Relaxed surfaces of Hf6Zr2N (Fm-3m)

Miller indices refer to the conventional cell with roughly a = 9.0 Å. A slab's termination, or an adsorbate's site, needn't be the most stable one. Unless it was free, the lattice is the bulk crystal's, which may come from another functional.

A (100) slab (18 Hf, 3 N and 6 Zr atoms), relaxed in r2SCAN with the first 9 atoms held:
27
Lattice="6.3712 0 0 0 6.3712 0 0 0 26.2655" pbc="T T F"
Hf 1.591 1.591 12.005
Hf 4.78 1.591 12.005
N 3.186 3.186 12.005
Hf 1.591 4.78 12.005
Hf 4.78 4.78 12.005
Hf 0 0 14.255
Zr 3.186 0 14.258
Zr 0 3.186 14.258
Hf 3.186 3.186 14.26
N 0 0 7.302
Hf 1.549 1.549 7.603
Hf 4.822 1.549 7.603
Hf 1.549 4.822 7.603
Hf 4.822 4.822 7.603
Hf 0 0 9.745
Zr 3.186 0 9.681
Zr 0 3.186 9.681
Hf 3.186 3.186 9.719
N 0 0 16.43
Hf 1.596 1.596 16.581
Hf 4.775 1.596 16.581
Hf 1.596 4.775 16.581
Hf 4.775 4.775 16.581
Hf 0 0 18.595
Hf 3.186 3.186 18.631
Zr 3.186 0 18.702
Zr 0 3.186 18.702

A (111) slab (18 Hf, 3 N and 6 Zr atoms), relaxed in r2SCAN:
27
Lattice="6.3712 0 0 -3.1856 5.5176 0 0 0 28.0083" pbc="T T F"
Hf 0 1.775 7.575
Zr 3.186 1.839 7.593
Hf -1.648 4.63 7.575
Hf 1.648 4.63 7.575
N 0 0 8.858
Zr 0 3.678 10.023
Hf 1.61 0.929 10.087
Hf 4.761 0.929 10.087
Hf 3.186 3.659 10.087
Zr 0 0 12.737
Hf 3.186 0.008 12.715
Hf 1.6 2.755 12.715
Hf 4.771 2.755 12.715
N 0 3.678 14.004
Hf 0 1.831 15.293
Zr 3.186 1.839 15.271
Hf -1.6 4.602 15.293
Hf 1.6 4.602 15.293
Hf 1.576 0.91 17.921
Hf 4.795 0.91 17.921
Hf 3.186 3.698 17.921
Zr 0 3.678 17.986
N 3.186 1.839 19.15
Zr 0 0 20.415
Hf 3.186 0.064 20.433
Hf 1.648 2.727 20.433
Hf 4.723 2.727 20.433

A (511) slab (36 Hf, 6 N and 12 Zr atoms), relaxed in r2SCAN with the first 19 atoms held:
54
Lattice="6.3712 0 0 -3.1856 16.5527 0 0 0 26.2743" pbc="T T F"
N 0 12.261 11.402
Hf 0 5.517 11.838
Zr 3.186 5.518 11.836
Hf -1.595 13.796 11.836
Hf 1.595 13.796 11.836
Hf 1.591 0.305 12.702
Hf 4.78 0.305 12.702
Zr 0 8.583 12.703
Hf 3.186 8.584 12.7
N 3.186 1.839 13.136
Hf 1.591 3.374 13.57
Hf 4.78 3.374 13.57
Hf 0 11.647 13.572
Zr 3.186 11.648 13.57
Hf 1.591 6.435 14.436
Hf 4.78 6.435 14.436
Zr 0 14.714 14.437
Hf 3.186 14.714 14.434
N 3.186 7.97 14.87
Hf -1.647 15.133 7.697
Hf 1.647 15.133 7.697
N 0 0.134 7.807
Hf 1.557 1.505 8.504
Hf 4.814 1.505 8.504
Zr 3.186 12.996 9.208
Hf 0 12.876 9.296
Hf 1.555 4.643 9.368
Hf 4.816 4.643 9.368
N 0 6.204 9.512
Zr 0 15.941 10.067
Hf 3.186 15.944 10.149
Hf 1.552 7.611 10.233
Hf 4.82 7.611 10.233
Zr 0 2.498 10.917
Hf 3.186 2.482 10.95
Hf -1.575 10.747 11.086
Hf 1.575 10.747 11.086
Hf 3.186 1.21 15.198
Zr 0 1.215 15.284
Hf -1.593 9.444 15.413
Hf 1.593 9.444 15.413
Hf 0 4.329 15.983
Zr 3.186 4.29 16.084
Hf -1.601 12.495 16.185
Hf 1.601 12.495 16.185
N 3.186 14.048 16.512
Hf 3.186 7.33 16.902
Zr 0 7.307 16.981
Hf -1.612 15.483 17.063
Hf 1.612 15.483 17.063
Hf 0 10.452 17.789
Zr 3.186 10.426 17.869
Zr 0 13.387 18.611
Hf 3.186 13.436 18.575

A (511) slab (36 Hf, 6 N and 12 Zr atoms), relaxed in r2SCAN:
54
Lattice="6.3712 0 0 -3.1856 16.5527 0 0 0 24.5425" pbc="T T F"
Hf -1.666 8.984 7.632
Hf 1.666 8.984 7.632
Hf 0 0.663 7.7
Zr 3.186 0.758 7.657
N 3.186 10.518 7.764
Zr 0 3.681 8.436
Hf 3.186 3.646 8.536
Hf -1.627 11.902 8.47
Hf 1.627 11.902 8.47
Zr 3.186 6.796 9.205
Hf -1.59 15.096 9.215
Hf 1.59 15.096 9.215
Hf 0 6.749 9.333
N 0 0.023 9.711
Zr 0 9.794 10.01
Hf 1.58 1.578 10.116
Hf 4.792 1.578 10.116
Hf 3.186 9.825 10.118
Hf 1.566 4.608 10.921
Hf 4.805 4.608 10.921
Hf 0 12.92 10.917
Zr 3.186 12.884 10.885
N 0 6.131 11.482
Hf 1.627 7.634 11.806
Hf 4.744 7.634 11.806
Zr 0 15.925 11.783
Hf 3.186 15.909 11.796
Hf 3.186 2.483 12.746
Hf -1.627 10.758 12.737
Hf 1.627 10.758 12.737
Zr 0 2.467 12.759
N 0 12.261 13.061
Hf 0 5.472 13.626
Hf -1.566 13.784 13.622
Hf 1.566 13.784 13.622
Zr 3.186 5.508 13.658
Hf 1.606 0.261 14.426
Hf 4.765 0.261 14.426
Hf 3.186 8.567 14.424
Zr 0 8.598 14.533
N 3.186 1.816 14.831
Hf 0 11.643 15.21
Hf 1.59 3.296 15.328
Hf 4.781 3.296 15.328
Zr 3.186 11.596 15.337
Hf 3.186 14.746 16.007
Hf 1.627 6.489 16.073
Hf 4.744 6.489 16.073
Zr 0 14.71 16.106
Hf 3.186 1.176 16.842
N 3.186 7.874 16.779
Zr 0 1.081 16.886
Hf -1.666 9.408 16.911
Hf 1.666 9.408 16.911

A (211) slab (36 Hf, 6 N and 12 Zr atoms), relaxed in r2SCAN with the first 27 atoms held:
54
Lattice="6.3712 0 0 0 15.6061 0 0 0 26.9582" pbc="T T F"
Hf 1.595 3.9 11.178
Hf 4.776 3.9 11.178
Hf 1.591 11.706 11.181
Hf 4.78 11.706 11.181
Zr 0 1.301 12.099
Hf 3.186 1.302 12.097
N 0 5.202 12.099
Zr 0 9.104 12.099
Hf 3.186 9.102 12.101
Hf 1.595 6.504 13.02
Hf 4.776 6.504 13.02
Hf 1.591 14.304 13.018
Hf 4.78 14.304 13.018
N 3.186 0 13.938
Hf 0 3.9 13.941
Zr 3.186 3.902 13.938
Hf 0 11.706 13.936
Zr 3.186 11.705 13.938
Hf 1.591 1.302 14.859
Hf 4.78 1.302 14.859
Hf 1.595 9.102 14.857
Hf 4.776 9.102 14.857
Zr 0 6.503 15.778
Hf 3.186 6.504 15.775
N 0 10.404 15.778
Zr 0 14.306 15.778
Hf 3.186 14.304 15.78
Hf 1.536 14.343 7.711
Hf 4.836 14.343 7.711
N 0 0.146 8.336
Hf 3.186 11.705 8.5
Zr 0 11.808 8.483
Hf 1.557 1.213 9.444
Hf 4.814 1.213 9.444
Hf 1.626 9.138 9.461
Hf 4.745 9.138 9.461
Zr 3.186 14.316 10.225
Hf 0 6.471 10.328
Zr 3.186 6.551 10.294
N 3.186 10.435 10.275
Hf 0 14.29 10.299
Hf 1.596 3.827 16.662
Hf 4.775 3.827 16.662
Hf 1.566 11.629 16.659
Hf 4.805 11.629 16.659
Hf 0 1.362 17.47
N 3.186 5.158 17.501
Hf 0 9.048 17.479
Zr 3.186 9.038 17.527
Zr 3.186 1.311 17.561
Hf 1.613 6.313 18.506
Hf 4.758 6.313 18.506
Hf 3.186 3.878 19.24
Zr 0 3.821 19.255

A (311) slab (24 Hf, 4 N and 8 Zr atoms), relaxed in r2SCAN with the first 13 atoms held:
36
Lattice="6.3712 0 0 -3.1856 10.5654 0 0 0 25.8701" pbc="T T F"
Zr 0 1.921 11.576
Hf 3.186 1.922 11.573
Hf -1.595 7.205 11.577
Hf 1.595 7.205 11.577
Hf 0 4.801 12.937
Zr 3.186 4.802 12.934
Hf -1.595 10.083 12.933
Hf 1.595 10.083 12.933
N 3.186 0.96 13.613
Hf 1.591 2.403 14.293
Hf 4.78 2.403 14.293
Zr 0 7.684 14.293
Hf 3.186 7.685 14.29
Hf -1.648 9.214 7.708
Hf 1.648 9.214 7.708
N 0 0.157 8.078
Zr 3.186 6.855 8.842
Hf 0 6.73 8.888
Hf 1.555 1.403 8.986
Hf 4.816 1.403 8.986
Zr 0 9.618 10.187
Hf 1.581 4.328 10.338
Hf 4.79 4.328 10.338
Hf 3.186 9.602 10.259
N 0 5.775 10.844
Hf 0 10.561 15.546
Hf 1.599 5.217 15.635
Hf 4.772 5.217 15.635
Zr 3.186 10.55 15.623
N 3.186 6.682 16.23
Hf 0 2.919 16.845
Zr 3.186 2.883 16.934
Hf -1.611 8.002 17.011
Hf 1.611 8.002 17.011
Zr 0 5.663 18.181
Hf 3.186 5.723 18.155

A (221) slab (42 Hf, 7 N and 14 Zr atoms), relaxed in r2SCAN:
63
Lattice="6.3712 0 0 0 19.1135 0 0 0 27.0173" pbc="T T F"
Hf 1.534 18.544 7.753
Hf 4.837 18.544 7.753
Hf 0 1.91 8.453
Zr 3.186 1.882 8.456
Hf 1.629 4.666 9.193
Hf 4.743 4.666 9.193
N 0 18.981 9.217
Hf 0 16.871 9.741
Zr 3.186 16.926 9.727
Zr 0 7.326 9.854
Hf 3.186 7.255 9.851
Hf 1.555 10.122 10.476
Hf 4.817 10.122 10.476
Hf 1.617 0.386 10.643
Hf 4.754 0.386 10.643
N 3.186 5.187 10.63
Hf 0 12.778 11.131
Zr 3.186 12.856 11.092
Zr 0 3.117 11.301
Hf 3.186 3.057 11.327
N 0 10.68 11.892
Hf 1.568 5.811 12.028
Hf 4.803 5.811 12.028
Hf 1.609 15.448 12.053
Hf 4.762 15.448 12.053
Hf 0 8.538 12.634
Zr 3.186 8.553 12.578
Zr 0 18.016 12.913
Hf 3.186 18.051 12.855
Hf 1.617 11.26 13.311
Hf 4.754 11.26 13.311
N 3.186 15.928 13.509
Hf 1.617 1.482 13.707
Hf 4.754 1.482 13.707
Zr 0 13.839 14.105
Hf 3.186 13.804 14.162
Hf 0 4.204 14.384
Zr 3.186 4.189 14.439
Hf 1.568 6.931 14.989
Hf 4.803 6.931 14.989
Hf 1.609 16.408 14.964
Hf 4.762 16.408 14.964
N 0 2.062 15.126
Zr 0 9.625 15.716
Hf 3.186 9.685 15.69
Zr 3.186 19 15.925
Hf 0 19.078 15.887
N 3.186 7.555 16.387
Hf 1.617 12.356 16.374
Hf 4.754 12.356 16.374
Hf 1.555 2.62 16.542
Hf 4.817 2.62 16.542
Zr 0 5.417 17.163
Hf 3.186 5.487 17.167
Zr 3.186 14.93 17.29
Hf 0 14.985 17.276
Hf 1.629 8.077 17.824
Hf 4.743 8.077 17.824
N 0 12.875 17.8
Hf 0 10.832 18.565
Zr 3.186 10.861 18.561
Hf 1.534 13.312 19.264
Hf 4.837 13.312 19.264

A (211) slab (36 Hf, 6 N and 12 Zr atoms), relaxed in r2SCAN:
54
Lattice="6.3712 0 0 0 15.6061 0 0 0 26.0375" pbc="T T F"
Hf 1.523 14.354 7.673
Hf 4.849 14.354 7.673
N 0 0.132 8.271
Hf 3.186 11.706 8.478
Zr 0 11.803 8.481
Zr 0 4.027 8.619
Hf 3.186 3.973 8.67
Hf 1.541 1.411 9.243
Hf 4.83 1.411 9.243
Hf 1.662 9.178 9.396
Hf 4.709 9.178 9.396
Zr 3.186 14.343 10.131
Zr 3.186 6.508 10.343
N 3.186 10.459 10.284
Hf 0 14.324 10.254
Hf 0 6.415 10.412
Hf 1.578 11.734 11.146
Hf 4.793 11.734 11.146
Hf 1.592 3.893 11.229
Hf 4.779 3.893 11.229
Zr 0 1.317 12
Hf 3.186 1.266 11.971
Zr 0 9.067 11.97
Hf 3.186 9.118 12.078
N 0 5.16 12.237
Hf 1.615 6.503 13.004
Hf 4.757 6.503 13.004
Hf 1.571 14.305 13.033
Hf 4.8 14.305 13.033
N 3.186 0.042 13.801
Zr 3.186 3.885 14.037
Hf 0 11.69 13.96
Hf 0 3.936 14.067
Zr 3.186 11.741 14.067
Hf 1.594 1.309 14.809
Hf 4.778 1.309 14.809
Hf 1.608 9.074 14.892
Hf 4.763 9.074 14.892
Hf 3.186 14.393 15.626
Zr 0 14.3 15.694
Hf 3.186 6.484 15.784
N 0 10.349 15.753
Zr 0 6.465 15.906
Hf 1.523 11.63 16.642
Hf 4.848 11.63 16.642
Hf 1.644 3.791 16.795
Hf 4.727 3.791 16.795
Hf 0 1.229 17.368
Zr 3.186 1.175 17.418
Zr 3.186 9.005 17.557
Hf 0 9.102 17.56
N 3.186 5.07 17.767
Hf 1.663 6.454 18.365
Hf 4.708 6.454 18.365

A (331) slab (30 Hf, 5 N and 10 Zr atoms), relaxed in r2SCAN:
45
Lattice="6.3712 0 0 3.1856 13.8856 0 0 0 26.3728" pbc="T T F"
Hf 4.72 13.489 7.727
Hf 8.018 13.489 7.726
Zr 3.184 1.979 8.651
Hf 6.37 2.01 8.669
N 3.183 13.786 9.218
Zr 6.369 11.682 9.537
Hf 1.611 4.722 9.647
Hf 4.757 4.722 9.647
Hf 3.184 11.638 9.561
Zr 6.37 7.368 10.519
Hf 3.184 7.286 10.563
Hf 1.62 0.266 10.688
Hf 4.747 0.266 10.688
N 3.184 5.111 11.095
Hf 3.184 2.894 11.594
Zr 6.37 2.938 11.596
Hf 4.787 9.896 11.695
Hf 7.955 9.896 11.695
Hf 1.566 5.563 12.565
Hf 4.803 5.563 12.564
Hf 6.371 12.42 12.718
Zr 3.185 12.39 12.779
N 6.371 10.231 13.186
Zr 3.186 8.073 13.594
Hf 6.371 8.043 13.655
Hf 1.62 1.014 13.808
Hf 4.753 1.014 13.808
Hf 4.788 10.567 14.678
Hf 7.955 10.567 14.678
Zr 3.187 3.639 14.777
Hf 6.372 3.683 14.779
N 6.373 1.466 15.278
Hf 1.565 6.312 15.685
Hf 4.809 6.311 15.685
Hf 3.187 13.177 15.81
Zr 6.372 13.095 15.854
Hf 1.575 1.856 16.726
Hf 4.799 1.856 16.726
Hf 3.187 8.825 16.812
Zr 6.373 8.781 16.836
N 3.188 6.677 17.154
Hf 3.187 4.567 17.704
Zr 6.373 4.598 17.722
Hf 1.651 6.974 18.646
Hf 4.724 6.974 18.646

A (110) slab (24 Hf, 4 N and 8 Zr atoms), relaxed in r2SCAN:
36
Lattice="6.3712 0 0 0 9.0102 0 0 0 27.7463" pbc="T T F"
Hf 1.55 0 7.673
Hf 4.821 0 7.673
Hf 0 2.194 9.12
Zr 3.186 2.183 9.062
Hf 0 6.816 9.12
Zr 3.186 6.828 9.062
N 0 0 9.17
Hf 1.625 0 10.691
Hf 4.747 0 10.691
Hf 1.586 4.505 10.778
Hf 4.785 4.505 10.778
Hf 3.186 2.248 12.231
Hf 3.186 6.762 12.231
Zr 0 2.271 12.27
N 3.186 4.505 12.304
Zr 0 6.739 12.27
Hf 1.598 0 13.878
Hf 4.773 0 13.878
Hf 1.588 4.505 13.868
Hf 4.783 4.505 13.868
N 0 0 15.442
Zr 3.186 2.234 15.476
Hf 0 2.257 15.515
Hf 0 6.753 15.515
Zr 3.186 6.776 15.476
Hf 1.599 0 16.968
Hf 4.772 0 16.968
Hf 1.561 4.505 17.055
Hf 4.81 4.505 17.055
Hf 3.186 2.311 18.627
N 3.186 4.505 18.577
Hf 3.186 6.699 18.627
Zr 0 2.323 18.684
Zr 0 6.688 18.684
Hf 1.635 4.505 20.074
Hf 4.736 4.505 20.074
